Relaxed surfaces of Zr6B10TlBi (P3m1)

Miller indices refer to the conventional cell with roughly a = 3.2 Å, c = 26.1 Å. A slab's termination, or an adsorbate's site, needn't be the most stable one. Unless it was free, the lattice is the bulk crystal's, which may come from another functional.

A (0001) slab (10 B, 1 Bi, 1 Tl and 6 Zr atoms), relaxed in r2SCAN+rVV10 with the first 14 atoms held:
18
Lattice="3.1961 0 0 -1.5981 2.7679 0 0 0 37.6565" pbc="T T F"
B 1.598 0.923 11.786
B 0 1.845 11.792
Zr 0 0 13.554
B 1.598 0.923 15.319
B 0 1.845 15.319
Zr 0 0 17.087
B 1.598 0.923 18.844
B 0 1.845 18.844
Zr 0 0 20.6
B 1.598 0.923 22.368
B 0 1.845 22.368
Zr 0 0 24.135
B 1.598 0.923 25.904
B 0 1.845 25.9
Bi 0 1.845 7.516
Zr 0 0 10.088
Zr 0 0 27.582
Tl 0 1.845 30.187

A (10-14) slab (50 B, 5 Bi, 5 Tl and 30 Zr atoms), relaxed in r2SCAN+rVV10 with the first 31 atoms held:
90
Lattice="3.1961 0 0 0 28.3876 0 0 0 27.5793" pbc="T T F"
Zr 0 3.73 11.593
B 0 22.632 11.584
B 1.598 1.821 11.787
B 0 14.693 12.229
Bi 0 10.027 12.257
Zr 1.598 12.774 12.418
B 1.598 22.272 12.433
B 0 1.465 12.638
Zr 0 20.294 12.597
B 1.598 18.306 12.757
Zr 1.598 27.864 12.798
B 0 25.876 12.958
Tl 1.598 5.74 13.447
B 0 17.946 13.607
Zr 1.598 15.961 13.768
B 1.598 25.517 13.808
B 0 13.979 13.931
Zr 0 23.529 13.967
Zr 1.598 2.65 14.142
B 1.598 21.552 14.132
B 0 0.741 14.335
Bi 1.598 8.947 14.805
B 1.598 13.614 14.778
Zr 0 11.694 14.967
B 0 21.192 14.982
Zr 1.598 19.215 15.146
B 1.598 0.385 15.187
B 0 17.226 15.306
Zr 0 26.784 15.346
B 1.598 24.797 15.507
Tl 0 4.661 15.996
Zr 0 22.365 7.593
Zr 1.598 1.547 7.693
B 0 3.376 7.652
B 1.598 20.563 7.812
B 0 28.057 8.026
Tl 1.598 8.331 8.139
B 0 20.125 8.475
Zr 1.598 18.146 8.701
B 1.598 27.654 8.701
Zr 1.598 4.646 8.791
Zr 0 25.689 8.899
B 0 16.292 8.976
B 1.598 23.688 9.057
B 0 2.781 9.279
Bi 1.598 11.434 9.311
B 1.598 15.845 9.628
Zr 0 13.98 9.864
B 0 23.335 9.875
B 1.598 2.485 10.103
Zr 1.598 21.386 10.103
B 0 19.378 10.209
Zr 0 0.515 10.306
B 1.598 26.927 10.415
Tl 0 6.737 10.634
B 1.598 19.017 11.051
B 0 26.562 11.248
Zr 0 17.061 11.276
B 1.598 15.083 11.393
Zr 1.598 24.59 11.423
B 1.598 16.851 16.137
Zr 0 14.876 16.25
B 0 24.451 16.358
B 1.598 12.903 16.488
Zr 1.598 22.449 16.459
Zr 0 1.572 16.709
B 0 20.486 16.702
B 1.598 28.053 16.849
B 0 12.544 17.327
Zr 1.598 10.579 17.511
B 1.598 20.131 17.544
B 0 27.682 17.65
Zr 0 18.082 17.706
B 1.598 16.099 17.843
Bi 0 7.799 17.94
Zr 1.598 25.71 17.962
B 0 23.718 18.058
B 0 15.678 18.542
B 1.598 23.28 18.721
Tl 1.598 3.454 18.8
Zr 1.598 13.863 18.837
B 0 11.883 19.009
Zr 0 21.513 19.04
B 0 27.048 19.248
Zr 1.598 0.276 19.269
B 1.598 19.428 19.315
B 1.598 11.466 19.714
B 0 19.236 19.764
Zr 0 9.896 20.342
Bi 1.598 7.301 21.017

A (01-14) slab (50 B, 5 Bi, 5 Tl and 30 Zr atoms), relaxed in r2SCAN+rVV10 with the first 31 atoms held:
90
Lattice="3.1961 0 0 0 28.3876 0 0 0 27.5794" pbc="T T F"
Bi 0 15.065 11.925
B 1.598 2.887 12.073
Zr 0 4.874 12.233
B 0 23.704 12.273
B 1.598 6.859 12.394
Zr 1.598 25.692 12.433
Zr 0 18.171 12.613
B 0 27.67 12.597
B 1.598 20.097 12.799
B 0 7.222 13.242
Tl 0 11.857 13.283
Zr 1.598 9.128 13.437
B 1.598 28.03 13.447
Zr 0 1.618 13.612
B 0 20.451 13.651
B 1.598 3.606 13.772
Zr 1.598 22.438 13.811
B 0 24.423 13.972
Bi 1.598 16.144 14.473
B 0 3.966 14.621
Zr 1.598 5.953 14.782
B 1.598 24.783 14.822
B 0 7.938 14.943
Zr 0 26.771 14.982
B 1.598 0.362 15.146
Zr 1.598 19.251 15.161
B 0 21.176 15.348
B 1.598 8.302 15.791
Tl 1.598 12.937 15.832
B 0 0.721 15.996
Zr 0 10.207 15.986
Zr 0 16.41 7.293
B 1.598 17.995 7.85
B 0 25.716 7.818
Tl 0 9.466 7.976
B 0 5.116 8.325
Zr 1.598 6.743 8.26
B 1.598 25.908 8.266
Zr 0 27.992 8.538
B 0 18.365 8.576
Bi 1.598 14.133 8.666
Zr 1.598 20.353 8.75
B 1.598 1.369 8.861
B 0 22.171 9.036
B 0 1.808 9.524
Zr 1.598 3.794 9.622
B 1.598 22.586 9.734
B 0 5.772 9.922
Zr 0 24.567 9.876
B 1.598 26.609 10.037
Zr 1.598 17.066 10.064
B 0 19.043 10.247
Tl 1.598 10.756 10.563
B 1.598 6.146 10.72
Zr 0 8.046 10.889
B 0 26.967 10.878
Zr 1.598 0.538 11.121
B 1.598 19.383 11.094
B 0 2.54 11.223
Zr 0 21.356 11.329
B 1.598 23.332 11.441
Zr 1.598 2.68 16.155
B 1.598 21.547 16.193
B 0 4.652 16.333
Zr 0 23.539 16.302
B 1.598 25.496 16.528
B 1.598 5.019 17.163
Zr 0 6.996 17.272
Bi 0 17.293 17.357
B 0 25.86 17.368
B 1.598 8.968 17.481
Zr 1.598 27.866 17.475
B 0 1.426 17.703
Zr 0 20.464 17.778
B 1.598 22.341 17.943
B 0 9.271 18.296
Tl 0 13.899 18.412
B 1.598 1.781 18.52
B 0 22.801 18.609
Zr 0 3.78 18.68
Zr 1.598 11.141 18.793
B 1.598 5.743 18.879
Zr 1.598 24.629 18.88
B 0 26.612 19.101
B 0 6.145 19.551
B 1.598 27.049 19.765
Zr 1.598 8.029 19.886
B 0 9.842 19.933
Bi 1.598 18.788 19.887
Zr 0 0.462 19.985

A (10-14) slab (50 B, 5 Bi, 5 Tl and 30 Zr atoms), relaxed in r2SCAN+rVV10 with the first 30 atoms held:
90
Lattice="3.1961 0 0 0 28.3876 0 0 0 27.6242" pbc="T T F"
B 0 5.059 11.627
Bi 1.598 13.265 12.097
B 1.598 17.932 12.069
Zr 0 16.012 12.258
B 0 25.511 12.273
Zr 1.598 23.533 12.438
B 1.598 4.703 12.478
Zr 0 2.715 12.638
B 0 21.545 12.597
B 1.598 0.727 12.798
Tl 0 8.979 13.287
B 1.598 21.185 13.447
B 0 0.368 13.648
Zr 0 19.2 13.608
B 1.598 17.218 13.771
Zr 1.598 26.767 13.808
Zr 0 5.889 13.982
B 0 24.791 13.972
B 1.598 3.98 14.176
Bi 0 12.186 14.645
B 0 16.852 14.618
Zr 1.598 14.933 14.807
B 1.598 24.431 14.822
B 0 3.624 15.027
Zr 0 22.453 14.986
B 1.598 20.465 15.146
Zr 1.598 1.635 15.187
B 0 28.035 15.347
Tl 1.598 7.899 15.836
B 0 20.105 15.996
Zr 0 4.733 7.614
Tl 0 11.215 7.752
B 0 23.495 7.811
B 1.598 2.935 7.858
B 1.598 23.313 8.266
B 0 2.506 8.524
Zr 0 21.241 8.545
Zr 1.598 0.51 8.736
Zr 0 7.904 8.799
B 1.598 19.425 8.847
B 0 27.071 9.03
B 1.598 6.048 9.08
Bi 0 14.564 9.168
B 0 19.009 9.5
Zr 1.598 17.149 9.725
B 1.598 26.646 9.722
B 0 5.717 9.908
Zr 0 24.658 9.875
B 1.598 22.609 10.036
Zr 1.598 3.774 10.146
B 0 1.768 10.25
Tl 1.598 10.01 10.483
B 0 22.255 10.882
B 1.598 1.421 11.096
Zr 1.598 20.288 11.117
B 0 18.295 11.238
Zr 0 27.856 11.321
Zr 1.598 6.963 11.379
B 1.598 25.885 11.438
Zr 1.598 18.141 16.151
B 1.598 27.66 16.183
B 0 16.151 16.341
Zr 0 25.68 16.301
Zr 1.598 4.815 16.546
B 1.598 23.73 16.529
B 0 2.898 16.724
B 1.598 15.777 17.163
Zr 0 13.837 17.374
B 0 23.376 17.372
Zr 1.598 21.371 17.475
B 1.598 2.54 17.571
B 0 19.419 17.699
Zr 0 0.5 17.76
Bi 1.598 11.083 17.832
B 1.598 26.895 17.905
B 1.598 19.071 18.515
B 0 26.463 18.594
Tl 0 6.941 18.666
Zr 0 17.081 18.672
B 1.598 15.147 18.858
Zr 1.598 24.623 18.88
Zr 0 3.839 19.009
B 0 22.632 19.099
B 1.598 1.851 19.325
B 0 14.751 19.583
B 0 1.682 19.792
B 1.598 22.185 19.761
Zr 0 20.395 19.987
Zr 1.598 13.168 20.215
Bi 0 10.609 20.967

A (01-14) slab (50 B, 5 Bi, 5 Tl and 30 Zr atoms), relaxed in r2SCAN+rVV10 with the first 30 atoms held:
90
Lattice="3.1961 0 0 0 28.3876 0 0 0 27.6227" pbc="T T F"
B 1.598 25.503 11.627
Bi 0 17.224 12.128
B 1.598 5.046 12.276
Zr 0 7.033 12.436
B 0 25.863 12.476
B 1.598 9.018 12.597
Zr 1.598 27.851 12.636
B 0 1.441 12.801
Zr 0 20.33 12.816
B 1.598 22.256 13.002
B 0 9.381 13.445
Tl 0 14.017 13.486
Zr 1.598 11.287 13.64
B 1.598 1.801 13.65
Zr 0 3.777 13.815
B 0 22.61 13.854
B 1.598 5.765 13.975
Zr 1.598 24.598 14.014
B 0 26.583 14.176
Bi 1.598 18.303 14.676
B 0 6.125 14.825
Zr 1.598 8.113 14.985
B 1.598 26.942 15.025
B 0 10.097 15.146
Zr 0 0.543 15.185
B 1.598 2.521 15.349
Zr 1.598 21.41 15.365
B 0 23.335 15.551
B 1.598 10.461 15.994
Tl 1.598 15.096 16.035
Zr 0 18.602 7.468
Zr 1.598 25.8 7.635
B 1.598 7.046 7.835
B 0 27.587 7.862
B 1.598 20.199 8.029
Tl 0 11.864 8.156
B 0 7.237 8.294
B 1.598 28.035 8.523
Zr 1.598 9.219 8.563
Zr 0 1.637 8.743
Bi 1.598 16.326 8.822
B 0 20.546 8.774
B 1.598 3.477 9.029
Zr 1.598 22.494 8.956
B 0 24.474 9.109
B 0 3.903 9.722
Zr 1.598 5.891 9.871
B 1.598 24.827 9.923
B 0 7.945 10.044
Zr 0 26.774 10.148
Zr 1.598 19.237 10.245
B 1.598 0.388 10.252
B 0 21.197 10.453
Tl 1.598 12.914 10.773
B 1.598 8.3 10.889
B 0 0.741 11.094
Zr 0 10.204 11.099
Zr 1.598 2.69 11.322
B 1.598 21.549 11.286
B 0 4.668 11.441
Zr 0 23.542 11.471
B 0 2.897 16.183
Zr 1.598 4.865 16.301
Zr 0 12.371 16.28
B 1.598 23.686 16.39
B 0 6.813 16.525
Zr 0 25.692 16.503
B 1.598 27.657 16.74
B 1.598 7.162 17.37
Zr 0 9.163 17.476
Bi 0 19.409 17.548
B 0 28.015 17.583
Zr 1.598 1.672 17.745
B 1.598 11.096 17.724
B 0 3.655 17.898
Zr 0 22.569 17.965
B 1.598 24.437 18.108
B 1.598 4.079 18.591
B 0 11.422 18.555
Tl 0 15.961 18.698
B 0 24.866 18.775
Zr 0 5.902 18.886
Zr 1.598 13.257 18.866
B 1.598 7.893 19.097
Zr 1.598 26.655 19.076
B 0 0.34 19.354
B 1.598 0.529 19.81
B 0 8.321 19.763
Zr 1.598 10.116 20.017
Bi 1.598 20.887 20.073

A (10-10) slab (40 B, 4 Bi, 4 Tl and 24 Zr atoms), relaxed in r2SCAN+rVV10 with the first 30 atoms held:
72
Lattice="3.1961 0 0 0 26.1395 0 0 0 26.0717" pbc="T T F"
B 0 0.002 11.191
B 0 3.525 11.191
B 0 7.058 11.191
Tl 0 11.314 11.191
Bi 0 14.797 11.191
B 0 19.089 11.191
B 0 22.616 11.191
B 1.598 0.002 12.113
B 1.598 3.526 12.113
B 1.598 7.062 12.113
B 1.598 19.083 12.113
B 1.598 22.616 12.113
Zr 0 1.758 13.036
Zr 0 5.293 13.036
Zr 0 8.74 13.036
Zr 0 17.389 13.036
Zr 0 20.851 13.036
Zr 0 24.384 13.036
B 1.598 0.002 13.958
B 1.598 3.525 13.958
B 1.598 7.058 13.958
Tl 1.598 11.314 13.958
Bi 1.598 14.797 13.958
B 1.598 19.089 13.958
B 1.598 22.616 13.958
B 0 0.002 14.881
B 0 3.526 14.881
B 0 7.062 14.881
B 0 19.083 14.881
B 0 22.616 14.881
Zr 0 17.826 7.419
Zr 0 8.483 7.479
Zr 0 24.37 7.616
Bi 1.598 15.215 7.777
Tl 1.598 11.182 8.141
B 1.598 22.791 8.524
B 1.598 25.952 8.529
B 1.598 7.197 8.555
B 1.598 19.043 8.551
B 1.598 3.513 8.774
B 0 3.524 9.281
B 0 22.653 9.326
B 0 26.072 9.329
B 0 7.105 9.374
B 0 19.09 9.386
Zr 1.598 1.686 10.25
Zr 1.598 17.349 10.244
Zr 1.598 20.881 10.229
Zr 1.598 5.34 10.271
Zr 1.598 8.809 10.3
Zr 1.598 24.373 10.366
Zr 1.598 1.795 15.745
Zr 1.598 5.251 15.748
Zr 1.598 20.862 15.71
Zr 1.598 8.696 15.903
Zr 1.598 17.438 15.918
Zr 1.598 24.386 15.861
B 0 3.52 16.713
Tl 0 11.474 16.688
B 0 22.59 16.74
B 0 0.036 16.757
B 0 7.008 16.776
B 0 19.141 16.765
Bi 0 14.89 17.039
B 1.598 22.451 17.549
B 1.598 0.171 17.555
B 1.598 3.521 17.597
B 1.598 6.874 17.555
B 1.598 19.283 17.556
Zr 0 1.738 18.453
Zr 0 5.281 18.459
Zr 0 20.89 18.462

A (10-10) slab (40 B, 4 Bi, 4 Tl and 24 Zr atoms), relaxed in r2SCAN+rVV10 with the first 36 atoms held:
72
Lattice="3.1961 0 0 0 26.1395 0 0 0 26.9943" pbc="T T F"
B 1.598 0.002 11.191
B 1.598 3.526 11.191
B 1.598 7.062 11.191
B 1.598 19.083 11.191
B 1.598 22.616 11.191
Zr 0 1.758 12.113
Zr 0 5.293 12.113
Zr 0 8.74 12.113
Zr 0 17.389 12.113
Zr 0 20.851 12.113
Zr 0 24.384 12.113
B 1.598 0.002 13.036
B 1.598 3.525 13.036
B 1.598 7.058 13.036
Tl 1.598 11.314 13.036
Bi 1.598 14.797 13.036
B 1.598 19.089 13.036
B 1.598 22.616 13.036
B 0 0.002 13.958
B 0 3.526 13.958
B 0 7.062 13.958
B 0 19.083 13.958
B 0 22.616 13.958
Zr 1.598 1.758 14.881
Zr 1.598 5.293 14.881
Zr 1.598 8.74 14.881
Zr 1.598 17.389 14.881
Zr 1.598 20.851 14.881
Zr 1.598 24.384 14.881
B 0 0.002 15.804
B 0 3.525 15.804
B 0 7.058 15.804
Tl 0 11.314 15.804
Bi 0 14.797 15.804
B 0 19.089 15.804
B 0 22.616 15.804
B 1.598 0.002 7.873
B 1.598 7.03 7.877
B 1.598 19.123 7.882
B 0 0.002 8.383
B 0 7.041 8.381
B 0 19.118 8.389
Zr 1.598 1.762 9.397
Zr 1.598 5.279 9.393
Zr 1.598 8.764 9.35
Zr 1.598 17.376 9.354
Zr 1.598 20.875 9.403
Zr 1.598 24.38 9.397
Bi 0 14.793 9.85
Tl 0 11.372 10.099
B 0 0.001 10.273
B 0 3.523 10.315
B 0 7.061 10.277
B 0 19.092 10.269
B 0 22.622 10.316
B 1.598 0.002 16.683
B 1.598 3.526 16.72
B 1.598 7.069 16.693
B 1.598 19.066 16.693
B 1.598 22.62 16.72
Zr 0 1.76 17.596
Zr 0 5.301 17.6
Zr 0 8.72 17.61
Zr 0 17.36 17.614
Zr 0 20.844 17.592
Zr 0 24.379 17.597
B 1.598 3.527 18.611
Tl 1.598 11.329 18.616
B 1.598 22.612 18.613
Bi 1.598 15.082 19.031
B 0 3.52 19.117
B 0 22.619 19.121

A (10-11) slab (40 B, 4 Bi, 4 Tl and 24 Zr atoms), relaxed in r2SCAN+rVV10 with the first 28 atoms held:
72
Lattice="3.1961 0 0 1.5981 26.2857 0 0 0 25.9181" pbc="T T F"
Zr 3.196 4.681 10.995
B 3.196 22.102 10.984
Zr 3.196 8.109 11.358
B 3.196 25.608 11.355
B 1.598 18.491 11.529
B 1.598 2.826 11.726
B 1.598 22.004 11.901
B 1.598 6.338 12.098
Zr 3.196 16.71 12.268
B 1.598 25.51 12.273
Tl 1.598 10.571 12.546
B 3.196 2.729 12.644
Zr 3.196 20.152 12.633
Bi 1.598 14.035 12.913
B 3.196 6.245 13.016
Zr 3.196 23.666 13.005
Zr 1.598 0.873 13.375
B 1.598 18.303 13.365
Zr 1.598 4.389 13.747
B 1.598 21.81 13.736
Zr 1.598 7.817 14.11
B 1.598 25.316 14.108
B 3.196 18.2 14.282
B 3.196 2.534 14.479
B 3.196 21.713 14.654
B 3.196 6.047 14.851
Zr 1.598 16.418 15.021
B 3.196 25.219 15.025
Zr 3.196 24.238 7.61
B 3.196 6.709 7.684
Zr 1.598 1.433 7.975
Zr 1.598 5.004 8.235
B 1.598 18.791 8.251
B 1.598 22.575 8.341
Zr 1.598 8.216 8.47
B 1.598 25.903 8.644
B 3.196 18.751 8.741
B 3.196 3.088 8.999
B 3.196 22.361 9.115
B 3.196 6.577 9.415
Tl 3.196 10.826 9.463
B 3.196 25.8 9.531
Zr 1.598 16.908 9.567
Bi 3.196 14.288 9.773
Zr 1.598 20.512 9.849
B 1.598 3.014 9.885
B 1.598 6.514 10.292
Zr 1.598 23.994 10.31
Zr 3.196 1.165 10.641
B 3.196 18.589 10.61
Tl 3.196 10.277 15.347
Zr 1.598 19.829 15.324
B 1.598 2.473 15.408
B 1.598 5.976 15.697
Zr 1.598 23.292 15.772
Bi 3.196 13.751 15.972
Zr 3.196 0.591 16.086
B 3.196 18.033 16.11
B 3.196 21.463 16.516
Zr 3.196 4.209 16.557
B 3.196 24.991 16.918
Zr 3.196 7.416 17.03
B 1.598 17.936 16.984
B 1.598 2.266 17.309
B 1.598 21.26 17.295
B 1.598 5.819 17.413
B 1.598 24.956 17.434
B 3.196 2.164 17.8
Zr 3.196 16.237 17.84
Zr 3.196 19.611 18.03
Tl 1.598 10.069 18.117
Bi 1.598 13.86 19.087

A (01-13) slab (40 B, 4 Bi, 4 Tl and 24 Zr atoms), relaxed in r2SCAN+rVV10 with the first 27 atoms held:
72
Lattice="3.1961 0 0 -1.5981 27.4268 0 0 0 25.364" pbc="T T F"
Zr 0 8.33 10.822
Zr 1.598 17.411 10.841
Tl 1.598 11.062 10.922
B 1.598 22.951 11.017
B 0 19.311 11.206
Zr 0 24.916 11.361
B 1.598 3.081 11.521
B 1.598 26.87 11.709
Zr 0 5.045 11.865
B 1.598 19.584 12.087
B 1.598 7.006 12.21
Zr 0 21.549 12.431
Bi 0 15.22 12.505
B 0 27.149 12.588
B 1.598 23.51 12.776
Zr 0 1.675 12.936
B 0 7.289 13.089
B 1.598 3.639 13.28
Zr 1.598 9.168 13.46
Zr 0 18.249 13.479
Tl 0 11.9 13.56
B 0 23.789 13.655
B 1.598 20.149 13.844
Zr 1.598 25.754 13.999
B 0 3.919 14.159
B 1.598 0.281 14.347
Zr 1.598 5.883 14.503
Zr 0 0.091 7.759
B 1.598 22.021 7.835
B 0 5.644 8
Zr 0 16.932 8.019
Zr 1.598 7.266 8.094
Tl 0 10.067 8.137
B 1.598 1.819 8.156
B 0 22.173 8.316
B 1.598 18.467 8.694
Zr 1.598 24.171 8.768
B 0 2.211 8.86
B 0 26.087 9.112
Zr 1.598 4.187 9.168
Bi 1.598 14.559 9.174
B 0 18.761 9.477
B 0 6.139 9.651
Zr 1.598 20.709 9.781
B 1.598 26.363 9.955
B 0 22.695 10.135
Zr 1.598 0.836 10.365
B 1.598 6.452 10.476
B 0 2.809 10.644
B 0 20.422 14.709
B 0 7.822 14.839
Zr 1.598 22.403 14.998
B 0 0.557 15.227
Bi 1.598 16.054 15.443
B 0 24.31 15.403
Zr 1.598 2.561 15.591
B 1.598 8.061 15.68
B 0 4.516 15.962
Tl 1.598 12.68 16.217
Zr 1.598 19.203 16.203
B 1.598 24.586 16.247
Zr 0 9.891 16.316
B 0 21.054 16.518
Zr 0 26.51 16.59
B 1.598 4.856 16.678
B 0 1.08 17.048
Zr 0 6.704 17.159
B 1.598 21.437 17.223
B 1.598 8.509 17.356
B 1.598 1.232 17.531
Zr 0 23.186 17.6
Bi 0 17.29 18.114

A (01-11) slab (40 B, 4 Bi, 4 Tl and 24 Zr atoms), relaxed in r2SCAN+rVV10 with the first 31 atoms held:
72
Lattice="3.1961 0 0 -1.5981 26.2857 0 0 0 28.0419" pbc="T T F"
B 1.598 19.663 11.738
B 1.598 0.488 11.913
Zr 0 9.275 11.91
Bi 1.598 15.395 12.19
Zr 0 5.847 12.273
B 0 23.267 12.284
Zr 0 2.331 12.646
Tl 1.598 11.931 12.557
B 0 19.754 12.656
B 1.598 7.699 13.005
Zr 1.598 25.123 13.016
B 1.598 4.186 13.377
Zr 1.598 21.61 13.388
B 1.598 0.682 13.748
Zr 1.598 18.167 13.752
B 0 7.8 13.922
B 0 23.462 14.119
B 0 4.283 14.294
B 0 19.955 14.491
B 0 0.779 14.666
Zr 1.598 9.566 14.663
Bi 0 15.686 14.943
Zr 1.598 6.138 15.026
B 1.598 23.559 15.037
Tl 0 12.223 15.309
Zr 1.598 2.622 15.398
B 1.598 20.046 15.409
B 0 7.99 15.758
Zr 0 25.415 15.768
B 0 4.477 16.13
Zr 0 21.901 16.14
B 1.598 7.102 7.868
B 0 7.17 8.372
B 1.598 0.137 8.614
B 0 0.192 9.12
Zr 1.598 8.979 9.153
B 0 19.407 9.381
Zr 1.598 5.535 9.569
Tl 0 11.676 9.709
Zr 1.598 2.047 9.944
B 1.598 19.462 9.874
B 0 7.403 10.255
Zr 0 24.832 10.315
B 0 3.894 10.676
Zr 0 21.338 10.688
B 0 0.389 11
Zr 0 17.843 11.047
B 1.598 7.497 11.159
B 1.598 23.176 11.413
B 1.598 3.991 11.548
B 0 0.971 16.496
Zr 0 18.441 16.537
B 1.598 8.09 16.638
B 1.598 23.758 16.879
B 1.598 4.573 17.041
B 1.598 20.248 17.238
B 1.598 1.069 17.371
Zr 0 9.811 17.384
Zr 0 6.43 17.728
B 0 23.865 17.784
Zr 0 2.908 18.096
Bi 1.598 16.063 18.076
B 0 20.347 18.112
Tl 1.598 12.403 18.162
Zr 1.598 25.705 18.469
Zr 1.598 22.198 18.836
B 1.598 4.773 18.92
Zr 1.598 18.882 19.308
B 0 4.82 19.424
B 0 24.06 19.669
B 1.598 24.117 20.174
Bi 0 17.128 21.237

A (10-13) slab (40 B, 4 Bi, 4 Tl and 24 Zr atoms), relaxed in r2SCAN+rVV10 with the first 28 atoms held:
72
Lattice="3.1961 0 0 1.5981 27.4268 0 0 0 25.364" pbc="T T F"
Zr 1.598 4.207 10.861
Tl 1.598 10.504 10.925
B 3.196 26.032 11.017
B 3.196 2.242 11.205
Zr 1.598 24.078 11.365
B 1.598 18.467 11.518
B 3.196 22.113 11.709
Zr 1.598 7.492 11.904
Zr 3.196 16.573 11.885
Bi 1.598 13.823 11.979
B 1.598 1.964 12.084
B 3.196 5.609 12.274
Zr 0 -0.001 12.428
B 1.598 21.834 12.588
B 3.196 25.473 12.776
Zr 3.196 19.873 12.933
B 1.598 5.334 13.155
B 1.598 17.914 13.279
Zr 3.196 3.369 13.499
Tl 3.196 9.666 13.563
B 1.598 25.194 13.655
B 1.598 1.404 13.843
Zr 3.196 23.24 14.003
B 3.196 17.629 14.156
B 1.598 21.275 14.347
Zr 3.196 6.654 14.542
Zr 1.598 15.735 14.523
Bi 3.196 12.985 14.617
Zr 3.196 21.495 7.761
B 3.196 26.979 7.834
B 1.598 6.889 8.028
B 1.598 19.731 8.147
Zr 3.196 5.054 8.209
Tl 3.196 11.693 8.211
B 1.598 26.83 8.317
B 1.598 3.201 8.678
B 3.196 19.36 8.843
Zr 3.196 24.83 8.773
Bi 3.196 14.929 8.924
Zr 3.196 8.236 9.098
B 1.598 22.904 9.115
Zr 1.598 17.521 9.227
B 3.196 2.853 9.398
B 1.598 6.39 9.688
Zr 1.598 0.889 9.768
B 3.196 22.632 9.96
B 1.598 26.307 10.137
Zr 1.598 20.723 10.362
B 3.196 6.151 10.535
B 3.196 18.764 10.661
B 3.196 1.134 14.721
B 1.598 4.767 14.874
Zr 3.196 26.59 15
B 3.196 21.005 15.226
B 1.598 24.686 15.411
Zr 1.598 18.998 15.596
B 3.196 4.466 15.704
B 3.196 17.047 15.946
Zr 1.598 2.522 16.202
Tl 1.598 8.867 16.337
B 3.196 24.411 16.255
B 3.196 0.536 16.503
Zr 1.598 22.487 16.591
B 1.598 16.654 16.685
B 3.196 20.483 17.048
B 1.598 0.146 17.209
Zr 1.598 5.604 17.203
Zr 3.196 14.986 17.214
B 3.196 4 17.359
B 1.598 20.35 17.533
Zr 1.598 25.844 17.605
Bi 1.598 12.329 17.773

A (01-12) slab (40 B, 4 Bi, 4 Tl and 24 Zr atoms), relaxed in r2SCAN+rVV10 with the first 41 atoms held:
72
Lattice="3.1961 0 0 0 26.7193 0 0 0 29.6437" pbc="T T F"
B 1.598 4.405 11.842
Zr 1.598 22.119 11.863
Tl 1.598 12.407 12.034
Zr 0 6.325 12.379
B 0 24.037 12.4
B 1.598 0.958 12.572
Zr 1.598 18.732 12.58
B 1.598 8.243 12.916
Zr 0 2.866 13.111
B 0 20.587 13.131
B 1.598 24.228 13.303
B 1.598 4.787 13.648
B 0 8.438 13.817
Zr 0 26.149 13.839
Bi 0 16.388 14.02
B 1.598 20.772 14.035
B 1.598 1.34 14.378
Zr 1.598 10.271 14.372
B 0 4.979 14.55
Zr 0 22.693 14.571
Tl 0 12.98 14.742
Zr 1.598 6.899 15.087
B 1.598 24.61 15.108
B 0 1.531 15.28
Zr 0 19.306 15.288
B 0 8.816 15.624
Zr 1.598 3.44 15.819
B 1.598 21.16 15.839
B 0 24.801 16.011
B 0 5.36 16.355
Zr 1.598 0.003 16.547
B 1.598 9.011 16.525
Bi 1.598 16.961 16.728
B 0 21.345 16.743
B 0 1.914 17.085
Zr 0 10.845 17.08
B 1.598 5.552 17.258
Zr 1.598 23.266 17.279
Tl 1.598 13.554 17.45
Zr 0 7.472 17.794
B 0 25.184 17.816
B 1.598 7.132 7.869
B 0 7.248 8.361
Zr 1.598 9.13 8.959
Tl 0 11.844 9.232
B 1.598 0.273 9.324
Zr 1.598 5.739 9.719
B 0 0.38 9.822
B 0 7.663 10.211
Zr 1.598 2.307 10.453
B 1.598 20.088 10.766
B 0 4.219 10.988
B 1.598 7.849 11.1
Zr 1.598 25.584 11.179
B 0 20.198 11.268
B 0 0.767 11.674
Zr 0 9.679 11.675
B 1.598 2.099 17.943
Zr 1.598 19.881 18.03
Zr 0 4.002 18.474
B 0 21.743 18.538
B 1.598 25.389 18.708
B 1.598 5.931 19.117
Zr 0 0.57 19.201
B 1.598 21.932 19.397
B 0 6.025 19.619
Bi 0 17.726 19.81
Zr 0 23.842 19.928
B 1.598 25.779 20.564
Zr 0 20.623 20.749
B 0 25.889 21.061
Bi 1.598 19.223 22.939

A (10-12) slab (40 B, 4 Bi, 4 Tl and 24 Zr atoms), relaxed in r2SCAN+rVV10 with the first 27 atoms held:
72
Lattice="3.1961 0 0 0 26.7193 0 0 0 25.4867" pbc="T T F"
Zr 0 15.865 10.93
B 0 24.81 10.938
Zr 1.598 3.458 11.132
B 1.598 21.169 11.11
Bi 1.598 13.138 11.296
Zr 0 19.252 11.647
B 0 1.537 11.668
Zr 1.598 6.83 11.846
B 1.598 24.618 11.841
B 1.598 17.337 12.185
B 0 4.993 12.4
Zr 0 22.708 12.379
B 1.598 1.347 12.571
B 1.598 20.787 12.916
B 0 17.14 13.086
Zr 0 26.145 13.107
B 1.598 4.806 13.304
Tl 0 9.157 13.282
Zr 1.598 15.292 13.638
B 1.598 24.236 13.646
Zr 0 2.884 13.84
B 0 20.596 13.818
Bi 0 12.564 14.004
B 1.598 0.964 14.376
Zr 1.598 18.678 14.355
B 0 24.045 14.549
Zr 0 6.257 14.554
Tl 0 10.729 7.671
Zr 0 0.533 7.806
B 0 18.241 7.866
B 1.598 21.909 7.857
B 1.598 5.801 8.043
Bi 0 13.981 8.12
Zr 1.598 16.606 8.145
B 0 21.778 8.33
Zr 0 4.056 8.425
B 1.598 25.539 8.36
Zr 0 7.243 8.93
Zr 1.598 19.741 8.885
B 1.598 2.087 8.997
B 0 25.257 9.121
B 0 17.9 9.559
Zr 1.598 23.366 9.68
B 1.598 5.519 9.753
B 0 1.914 9.865
B 0 21.361 10.197
Tl 1.598 9.632 10.38
B 1.598 17.692 10.41
Zr 1.598 0.03 10.468
B 0 5.359 10.616
B 0 16.773 14.876
Zr 1.598 22.104 15.021
B 1.598 4.436 15.058
B 0 0.78 15.293
B 0 20.216 15.625
B 1.598 16.575 15.732
Zr 1.598 25.492 15.809
B 0 4.251 15.914
Tl 1.598 8.661 16.082
B 0 23.596 16.367
B 1.598 20.037 16.492
Zr 1.598 2.424 16.615
Zr 0 14.818 16.555
Bi 1.598 12.014 17.01
Zr 0 18.049 17.064
B 1.598 23.31 17.128
B 0 0.372 17.153
Zr 1.598 5.551 17.284
B 1.598 16.32 17.444
B 1.598 0.25 17.623
B 0 3.964 17.611
Zr 0 21.597 17.684
